Relaxed structures: I4/mmm WSi2(001) on P63/mmc GaS(0001)

8 cells of WSi2(001) on 7 of GaS(0001), with [010] along [1-100]; the film is strained by −2.3% and −3.3% in the plane and +1.1% along its normal. The learned potential PET-MAD placed the film on the substrate, for up to three pairs of terminations. DFT then relaxed up to 6 Å on each side of the interface, with the rest of the substrate held and the rest of the film rigid, and the same atoms of each slab alone.

The interface (42 Ga, 42 S, 48 Si and 24 W atoms), relaxed in r2SCAN+rVV10:
156
Lattice="0 6.198 0 -12.5244 -3.099 0 0 0 46.08" pbc="T T F"
S -8.946 -1.03 6.557
S -5.367 -1.03 6.557
S -10.735 2.069 6.557
S -7.157 2.069 6.557
S -3.578 2.069 6.557
S 0 2.069 6.557
S -1.789 5.168 6.557
Ga -10.735 -2.063 7.638
Ga -8.946 1.036 7.638
Ga -5.368 1.036 7.638
Ga -1.789 1.036 7.638
Ga -7.157 4.135 7.638
Ga -3.579 4.135 7.638
Ga 0 4.135 7.638
Ga -10.733 -2.067 10.083
Ga -12.522 1.032 10.083
Ga -8.944 1.032 10.083
Ga -5.366 1.032 10.083
Ga -1.787 1.032 10.083
Ga -7.155 4.131 10.083
Ga -3.576 4.131 10.083
S -8.946 -1.033 11.16
S -5.368 -1.033 11.16
S -10.735 2.066 11.16
S -7.157 2.066 11.16
S -3.578 2.066 11.16
S 0 2.066 11.16
S -1.789 5.165 11.16
S -10.735 -2.066 14.311
S -8.946 1.033 14.311
S -5.368 1.033 14.311
S -1.789 1.033 14.311
S -7.157 4.132 14.311
S -3.578 4.132 14.311
S 0 4.132 14.311
Ga -8.946 -1.033 15.384
Ga -5.368 -1.033 15.384
Ga -10.735 2.066 15.384
Ga -7.157 2.066 15.384
Ga -3.578 2.066 15.384
Ga 0 2.066 15.384
Ga -1.789 5.165 15.384
Ga -8.946 -1.033 17.821
Ga -5.368 -1.033 17.821
Ga -10.735 2.066 17.821
Ga -7.157 2.066 17.821
Ga -3.578 2.066 17.821
Ga 0 2.066 17.821
Ga -1.789 5.165 17.821
S -10.735 -2.066 18.895
S -8.946 1.033 18.895
S -5.368 1.033 18.895
S -1.789 1.033 18.895
S -7.157 4.132 18.895
S -3.578 4.132 18.895
S 0 4.132 18.895
S -8.946 -1.033 22.046
S -5.368 -1.033 22.046
S -10.735 2.066 22.046
S -7.157 2.066 22.046
S -3.578 2.066 22.046
S 0 2.066 22.046
S -1.789 5.165 22.046
Ga -10.735 -2.066 23.123
Ga -8.947 1.03 23.115
Ga -5.37 1.03 23.118
Ga -1.792 1.032 23.122
Ga -7.155 4.131 23.122
Ga -3.576 4.13 23.119
Ga 0.001 4.129 23.116
Ga -8.946 1.042 25.548
Ga -10.735 -2.074 25.566
Ga -12.52 1.04 25.55
Ga -5.37 1.037 25.554
Ga -1.793 1.029 25.562
Ga -7.15 4.127 25.564
Ga -3.571 4.133 25.558
S -8.944 -1.025 26.649
S -5.364 -1.028 26.65
S -10.734 2.062 26.646
S -7.157 2.064 26.647
S -1.785 5.164 26.648
S -3.579 2.068 26.651
S 0 2.072 26.65
Si -12.231 2.738 29.541
Si -9.092 2.736 29.54
Si -5.956 2.741 29.548
Si -2.84 -0.353 29.552
Si -12.23 -0.335 29.577
Si -9.096 -0.333 29.58
Si -5.966 -0.341 29.57
Si -2.831 2.753 29.562
W -10.664 -1.898 30.871
W -10.659 1.196 30.925
W -7.54 1.196 30.921
W -4.416 1.197 30.903
W -1.282 1.199 30.88
W -7.52 4.298 30.875
W -4.381 4.297 30.895
W -1.254 4.296 30.916
Si -12.227 -0.359 32.178
Si -9.096 -0.36 32.178
Si -5.965 -0.357 32.175
Si -2.835 -0.351 32.171
Si -2.833 2.745 32.174
Si -12.228 2.753 32.168
Si -9.096 2.753 32.168
Si -5.963 2.75 32.17
Si -10.662 -1.901 33.486
Si -10.661 1.203 33.486
Si -7.532 1.202 33.486
Si -4.402 1.201 33.486
Si -1.27 1.199 33.486
Si -7.529 4.297 33.486
Si -4.396 4.299 33.486
Si -1.265 4.301 33.486
W -12.227 -0.349 34.816
W -9.096 -0.349 34.816
W -5.965 -0.349 34.816
W -2.833 -0.349 34.816
W -12.227 2.75 34.816
W -9.096 2.75 34.816
W -5.965 2.75 34.816
W -2.833 2.75 34.816
Si -10.66 -1.9 36.13
Si -10.66 1.199 36.13
Si -7.529 1.199 36.13
Si -4.398 1.199 36.13
Si -1.267 1.199 36.13
Si -7.529 4.298 36.13
Si -4.398 4.298 36.13
Si -1.267 4.298 36.13
Si -12.225 -0.351 37.451
Si -9.094 -0.351 37.451
Si -5.963 -0.351 37.451
Si -2.832 -0.351 37.451
Si -12.225 2.748 37.451
Si -9.094 2.748 37.451
Si -5.963 2.748 37.451
Si -2.832 2.748 37.451
W -10.66 -1.899 38.7
W -10.66 1.2 38.7
W -7.529 1.2 38.7
W -4.398 1.2 38.7
W -1.267 1.2 38.7
W -7.529 4.299 38.7
W -4.398 4.299 38.7
W -1.267 4.299 38.7
Si -12.223 -0.35 40.054
Si -9.092 -0.35 40.054
Si -5.961 -0.35 40.054
Si -2.829 -0.35 40.054
Si -12.223 2.749 40.054
Si -9.092 2.749 40.054
Si -5.961 2.749 40.054
Si -2.829 2.749 40.054

The strained slab of I4/mmm WSi2(001) alone (48 Si and 24 W atoms), relaxed in r2SCAN+rVV10:
72
Lattice="0 6.198 0 -12.5244 -3.099 0 0 0 24" pbc="T T F"
Si -12.235 -0.898 6.744
Si -9.103 -0.898 6.743
Si -5.972 -0.898 6.744
Si -12.235 2.201 6.743
Si -9.103 2.201 6.743
Si -5.973 2.201 6.744
Si -2.841 2.201 6.744
Si -2.841 5.3 6.743
W -10.669 -2.447 8.086
W -10.669 0.652 8.086
W -7.538 0.651 8.086
W -4.407 0.651 8.086
W -1.276 0.651 8.085
W -7.538 3.751 8.086
W -4.407 3.75 8.086
W -1.276 3.751 8.086
Si -12.235 -0.898 9.357
Si -9.104 -0.898 9.357
Si -5.972 -0.898 9.357
Si -12.235 2.201 9.357
Si -9.103 2.201 9.357
Si -5.972 2.201 9.357
Si -2.841 2.201 9.357
Si -2.841 5.3 9.357
Si -10.669 -2.45 10.674
Si -10.669 0.649 10.674
Si -7.537 0.649 10.674
Si -4.406 0.649 10.674
Si -1.275 0.649 10.674
Si -7.537 3.748 10.674
Si -4.406 3.748 10.674
Si -1.275 3.748 10.674
W -12.234 -0.9 12
W -9.103 -0.9 12
W -5.972 -0.9 12
W -12.234 2.199 12
W -9.103 2.199 12
W -5.972 2.199 12
W -2.841 2.199 12
W -2.841 5.298 12
Si -10.668 -2.451 13.314
Si -10.668 0.648 13.314
Si -7.537 0.648 13.314
Si -4.405 0.648 13.314
Si -1.274 0.648 13.314
Si -7.537 3.747 13.314
Si -4.405 3.747 13.314
Si -1.274 3.747 13.314
Si -12.233 -0.902 14.636
Si -9.101 -0.902 14.636
Si -5.97 -0.902 14.636
Si -12.233 2.197 14.636
Si -9.101 2.197 14.636
Si -5.97 2.197 14.636
Si -2.839 2.197 14.636
Si -2.839 5.296 14.636
W -10.668 -2.451 15.884
W -10.668 0.648 15.884
W -7.537 0.648 15.884
W -4.406 0.648 15.884
W -1.274 0.648 15.884
W -7.537 3.747 15.884
W -4.406 3.747 15.884
W -1.274 3.747 15.884
Si -12.23 -0.901 17.239
Si -9.099 -0.901 17.239
Si -5.968 -0.901 17.239
Si -12.23 2.198 17.239
Si -9.099 2.198 17.239
Si -5.968 2.198 17.239
Si -2.837 2.198 17.239
Si -2.837 5.297 17.239
